Relaxed surfaces of Lu3BiMo2O12 (P-1)

Miller indices refer to the conventional cell with roughly a = 7.5 Å, b = 8.0 Å, c = 8.0 Å, alpha = 103.7°, beta = 102.9°, gamma = 90.3°. A slab's termination, or an adsorbate's site, needn't be the most stable one. Unless it was free, the lattice is the bulk crystal's, which may come from another functional.

A (01-1) slab (4 Bi, 12 Lu, 8 Mo and 48 O atoms), relaxed in r2SCAN+U:
72
Lattice="7.465 0 0 1.8487 9.7559 0 0 0 26.4868" pbc="T T F"
O 7.893 2.421 7.722
O 5.196 2.449 7.806
O 2.769 3.734 7.761
O 6.487 9.023 7.75
O 2.776 9.087 7.803
O 4.544 5.793 7.913
O 8.536 5.793 7.871
Mo 0.804 3.98 8.426
Mo 4.45 3.958 8.352
Bi 2.827 0.153 8.476
Lu 6.5 0.297 8.508
Lu 6.54 6.933 8.697
Lu 2.719 7.087 8.707
O 6.538 4.504 8.791
O 8.326 8.05 9.527
O 4.658 8.07 9.515
O 1.395 3.78 10.057
O 4.173 3.877 10.081
O 0.386 0.915 10.29
O 5.112 0.907 10.257
O 2.792 6.456 10.811
O 6.414 6.455 10.818
O 2.747 0.274 11.587
Lu 8.351 7.309 11.632
Lu 4.581 7.483 11.628
Bi 6.428 4.4 11.707
Lu 2.758 4.376 11.816
Mo 1.056 0.85 11.917
Mo 4.81 0.914 11.98
O 6.72 8.785 12.32
O 1.387 2.51 12.432
O 4.018 2.458 12.363
O 8.286 5.259 12.409
O 2.378 8.796 12.39
O 4.654 5.441 12.548
O 6.48 1.318 12.607
O 6.414 4.001 13.939
O 4.588 8.124 13.88
O 1.225 0.645 14.097
O 2.782 4.182 14.077
O 2.216 6.932 14.055
O 7.05 6.983 14.124
O 4.348 0.656 14.166
Mo 6.258 8.527 14.506
Mo 2.548 8.591 14.57
Lu 8.31 5.066 14.671
Bi 4.64 5.042 14.78
Lu 6.487 1.958 14.859
Lu 2.717 2.132 14.855
O 8.321 9.167 14.899
O 0.812 2.985 15.676
O 4.654 2.987 15.668
O 3.217 8.527 16.197
O 5.956 8.534 16.23
O 6.895 5.564 16.406
O 2.208 5.661 16.43
O 2.742 1.392 16.959
O 6.41 1.371 16.972
O 4.53 4.937 17.696
Lu 0.885 2.354 17.78
Lu 4.528 2.508 17.79
Lu 4.568 9.145 17.978
Bi 8.241 9.289 18.011
Mo 2.799 5.461 18.061
Mo 6.618 5.484 18.135
O 2.532 3.649 18.616
O 6.524 3.649 18.574
O 0.827 0.354 18.684
O 4.581 0.418 18.737
O 8.299 5.707 18.726
O 5.872 6.992 18.681
O 3.175 7.02 18.765

A (01-1) slab (4 Bi, 12 Lu, 8 Mo and 48 O atoms), relaxed in r2SCAN+U:
72
Lattice="7.465 0 0 1.8487 9.7559 0 0 0 27.3785" pbc="T T F"
O 8.029 5.699 7.44
O 5.246 5.749 7.451
O 0.932 1.646 8.363
O 4.609 1.803 8.397
O 2.893 5.19 8.85
Lu 2.678 2.693 9.013
Mo 1.169 5.86 9.003
Mo 4.926 5.975 9.081
Bi 6.428 9.503 9.107
O 1.524 7.598 9.188
O 4.202 7.639 9.195
Lu 6.561 2.465 9.269
Lu 2.813 9.422 9.33
O 5.106 4.141 9.739
O 8.105 4.062 9.679
O 6.602 6.424 9.775
O 6.473 0.408 9.89
O 2.809 0.714 10.006
O 2.839 3.43 11.155
O 1.345 5.766 11.334
O 6.417 9.064 11.319
O 7.851 2.265 11.393
O 4.412 5.84 11.439
O 5.286 2.292 11.514
O 2.822 9.159 11.491
Mo 4.515 3.906 11.724
Mo 0.797 3.978 11.797
Lu 6.484 0.319 12.139
O 6.569 4.553 12.149
Lu 6.46 6.966 12.14
Bi 2.835 0.324 12.229
Lu 2.796 7.127 12.325
O 8.291 7.983 12.992
O 4.711 8.076 13.092
O 1.458 3.896 13.43
O 4.217 4.001 13.464
O 5.049 0.72 13.915
O 0.343 0.825 13.948
O 6.404 6.4 14.287
O 2.825 6.494 14.387
Bi 6.431 4.396 15.149
Lu 8.319 7.35 15.053
O 2.697 0.167 15.23
Lu 2.783 4.402 15.239
Lu 4.655 7.511 15.239
Mo 1.004 0.743 15.581
Mo 4.751 0.814 15.654
O 3.98 2.428 15.864
O 8.293 5.317 15.888
O 6.703 8.637 15.94
O 1.416 2.456 15.985
O 2.305 8.711 16.044
O 4.699 5.413 16.06
O 6.427 1.29 16.224
O 6.457 4.007 17.373
O 2.794 4.313 17.488
O 4.16 0.579 17.639
O 4.513 8.053 17.603
O 1.162 0.659 17.699
Lu 8.302 5.055 18.049
Lu 2.705 2.255 18.11
O 6.914 6.837 18.184
O 2.127 6.878 18.19
Bi 4.687 4.973 18.271
Mo 6.189 8.502 18.297
Lu 6.588 2.028 18.365
Mo 2.481 8.616 18.375
O 8.222 9.287 18.528
O 4.658 2.918 18.981
O 0.869 3.075 19.016
O 5.869 8.728 19.927
O 3.086 8.778 19.938

A (100) slab (4 Bi, 12 Lu, 8 Mo and 48 O atoms), relaxed in r2SCAN+U:
72
Lattice="8.0333 0 0 -1.9075 7.8148 0 0 0 31.4908" pbc="T T F"
O 1.255 2.444 7.334
Mo 1.196 3.165 8.871
O 2.512 4.318 9.106
O -0.385 3.911 9.203
O -0.983 6.964 9.552
O 3.079 7.111 9.599
Bi 6.997 0.122 9.923
Lu 2.914 0.02 9.952
O 4.342 1.906 10.042
O 1.503 1.847 10.125
Lu -0.966 5.231 10.91
Lu 3.076 5.391 10.952
O 1.042 6.097 11.191
O 5.074 6.28 11.22
Mo 4.605 2.213 11.734
O 5.567 3.692 11.707
O 0.262 3.47 11.927
O 2.957 3.37 12.035
O 2.997 0.874 12.093
O 5.752 0.903 12.177
O 0.356 0.695 12.265
Mo 1.354 2.158 12.316
O -0.97 5.852 13.106
O 3.045 5.962 13.124
Lu 1.032 6.773 13.302
Lu 5.07 6.998 13.344
O 1.544 2.39 14.101
O 4.46 2.476 14.054
Bi -0.98 4.27 14.582
Lu 3.033 4.312 14.572
O 0.393 0.11 14.945
O 1.029 5.174 14.868
O 5.053 5.285 14.87
O 5.747 0.22 14.966
O 3.06 0.195 15.182
Mo 4.627 1.445 15.529
Mo 1.367 1.175 15.961
O 2.934 2.425 16.309
O 0.248 2.4 16.524
O 5.601 2.51 16.546
O -0.966 5.15 16.621
O 3.058 5.261 16.623
Lu 1.054 6.123 16.919
Bi 5.067 6.164 16.909
O 1.535 0.144 17.437
O 4.451 0.23 17.39
Lu 7.05 3.437 18.146
Lu 3.054 3.662 18.189
O 1.042 4.473 18.366
O 5.057 4.583 18.384
Mo 4.641 0.462 19.175
O 5.639 1.925 19.226
O 0.243 1.717 19.314
O 2.997 1.746 19.397
O 1.129 7.065 19.456
O 3.825 6.965 19.564
Mo 1.389 0.407 19.757
O -1.48 6.742 19.783
O -0.987 4.155 20.271
O 3.045 4.338 20.3
Lu 1.01 5.043 20.538
Lu 5.052 5.204 20.581
O 1.653 0.714 21.449
O 4.492 0.773 21.366
Lu 3.08 2.6 21.539
Bi 7.031 2.498 21.567
O 1.008 3.324 21.892
O 5.07 3.471 21.939
O 4.471 6.524 22.287
O 1.575 6.117 22.385
Mo 2.891 7.27 22.62
O 4.739 0.176 24.157

A (101) slab (6 Bi, 18 Lu, 12 Mo and 72 O atoms), relaxed in r2SCAN+U:
108
Lattice="8.0333 0 0 -1.8637 11.9941 0 0 0 29.2742" pbc="T T F"
O -0.211 11.753 6.392
O 1.503 2.572 7.035
O 2.819 10.094 7.522
Mo 1.562 0.891 7.646
O 7.124 5.573 8.304
O 3.066 5.656 8.324
Bi 7.161 3.471 8.467
O 3.119 1.173 8.587
Lu 3.002 3.53 8.627
O 0.096 0.675 8.677
O -1.203 8.197 8.905
Lu 1.1 6.226 8.997
Lu 5.107 6.34 9.109
Mo 2.843 9.546 9.112
O 4.162 8.373 9.186
O 5.096 3.996 9.277
O 1.396 8.36 9.304
O 1.057 4.006 9.401
O 0.574 10.718 9.575
Mo -0.518 9.333 10.032
O 3.255 11.014 10.15
O 6.125 10.312 10.547
O 7.098 2.725 10.576
Lu 7.096 0.4 10.729
Lu 3.247 0.508 10.732
O 3.11 2.825 10.729
O 3.883 6.047 10.984
O 6.511 6.279 10.984
O 1.201 6.095 11.184
O 1.117 1.06 11.446
Bi 5.118 3.407 11.437
Lu 1.088 3.247 11.494
O 5.148 1.247 11.607
O -0.126 8.521 11.622
O 2.751 8.445 11.813
Mo 2.851 6.732 12.245
Mo -0.431 6.356 12.363
O 1.25 11.565 12.723
O -0.359 4.614 12.859
O 2.567 4.558 12.93
O 5.23 11.728 12.877
Bi 5.195 9.523 13.122
Lu 1.228 9.445 13.261
Lu 1.176 0.297 13.498
O 1.193 7.005 13.476
Lu 5.04 0.428 13.722
O 3.919 6.811 13.654
O 6.634 7.052 13.664
O 0.943 2.575 13.833
O 3.526 2.174 13.912
O -0.816 10.105 13.872
O 6.238 2.504 14.01
O 3.217 10.169 14.009
Mo 2.766 3.679 14.485
Mo 7.49 3.433 14.789
O 4.018 4.608 15.264
O 5.176 8.937 15.265
O 1.28 4.537 15.441
O 6.73 4.938 15.362
O 1.175 9.001 15.402
O 3.622 0.059 15.611
O 6.338 0.301 15.62
Lu 5.217 6.684 15.552
O 1.03 0.106 15.798
Lu 1.047 6.814 15.776
Lu -0.868 9.661 16.013
Bi 3.198 9.582 16.152
O -0.343 2.554 16.344
O 2.582 2.497 16.415
O 3.162 7.378 16.397
O -0.891 7.54 16.551
Mo 2.654 0.756 16.911
Mo 7.405 0.38 17.029
O 5.642 10.661 17.461
O 5.108 5.864 17.667
O 0.486 10.584 17.652
Bi 5.139 3.705 17.837
Lu 1.135 3.864 17.78
O 1.106 6.052 17.828
O 1.022 1.017 18.09
O 3.746 0.833 18.29
O 6.374 1.064 18.29
O 7.147 4.287 18.545
Lu -1.024 6.604 18.542
Lu 3.161 6.712 18.545
O 3.159 4.387 18.698
O 2.268 8.794 18.727
O 5.138 8.091 19.124
Mo 0.878 9.773 19.242
O -0.215 8.388 19.699
O 1.166 3.105 19.873
O 5.16 3.115 19.997
O -1.037 10.746 19.97
O 4.231 10.733 20.088
Lu 5.149 0.772 20.165
Mo 5.549 9.56 20.163
Lu 1.123 0.886 20.277
O 1.562 10.909 20.369
Lu 7.254 3.582 20.648
O 2.127 6.437 20.597
O -0.896 5.939 20.687
Bi 3.096 3.641 20.807
O 7.19 1.455 20.95
O 3.132 1.538 20.97
Mo 0.661 6.221 21.628
O 5.574 9.011 21.753
O 0.72 4.54 22.239
O 0.571 7.353 22.882

A (010) slab (4 Bi, 12 Lu, 8 Mo and 48 O atoms), relaxed in r2SCAN+U:
72
Lattice="7.465 0 0 1.8015 7.8399 0 0 0 29.5343" pbc="T T F"
O 0.964 0.878 7.909
Bi 2.844 1.88 7.854
O 4.633 0.682 7.984
Lu 6.504 1.782 8.002
O 5.152 3.576 8.041
O 7.859 3.611 8.079
O 4.052 6.21 8.444
O 8.891 6.256 8.37
Mo 8.558 4.777 9.22
Mo 4.855 4.875 9.224
O 2.784 4.045 9.36
O 6.536 5.587 9.362
O 2.812 1.193 9.853
Lu 2.748 7.708 9.925
O 6.49 1.126 9.956
Lu 6.43 7.746 10.12
O 8.801 6.205 10.817
O 8.07 3.85 10.925
O 4.944 3.882 10.875
O 4.41 6.368 10.865
Lu 2.648 2.417 11.665
Lu 6.537 2.404 11.815
O 0.935 1.121 11.916
O 4.566 1.187 11.928
O 6.527 6.044 12.253
O 2.797 4.567 12.424
Mo 4.457 5.328 12.478
Mo 8.202 5.406 12.466
O 7.868 3.928 13.425
O 5.265 4.044 13.438
O 8.871 6.598 13.565
O 4.143 6.667 13.552
O 2.784 1.83 13.808
O 6.458 1.626 13.857
Bi 4.596 0.573 14.061
Lu 0.9 0.58 14.166
Lu 6.471 3.351 15.369
Bi 2.775 3.358 15.473
O 4.587 2.101 15.726
O 0.912 2.305 15.678
O 5.029 5.104 15.982
O 7.766 5.173 15.969
O 6.967 0.003 16.109
O 3.907 7.726 16.096
Mo 4.715 6.443 17.056
Mo 8.435 6.364 17.068
O 6.375 7.203 17.11
O 2.645 5.727 17.281
O 2.805 2.744 17.606
O 6.435 2.809 17.618
Lu 0.834 1.527 17.719
Lu 4.723 1.514 17.869
O 6.766 0.081 18.609
O 2.427 0.049 18.659
O 4.762 5.403 18.67
O 7.836 5.565 18.718
Lu 2.743 4.025 19.414
O 0.881 2.805 19.578
Lu 6.425 4.063 19.609
O 4.559 2.737 19.681
O 2.636 6.183 20.172
O 6.389 7.725 20.174
Mo 4.317 6.895 20.31
Mo 8.079 6.994 20.314
O 5.12 5.561 21.09
O 7.747 5.515 21.164
O 6.976 0.32 21.456
O 2.219 0.355 21.493
Lu 0.866 2.149 21.532
O 6.407 3.053 21.625
O 2.738 3.249 21.551
Bi 4.526 2.051 21.681
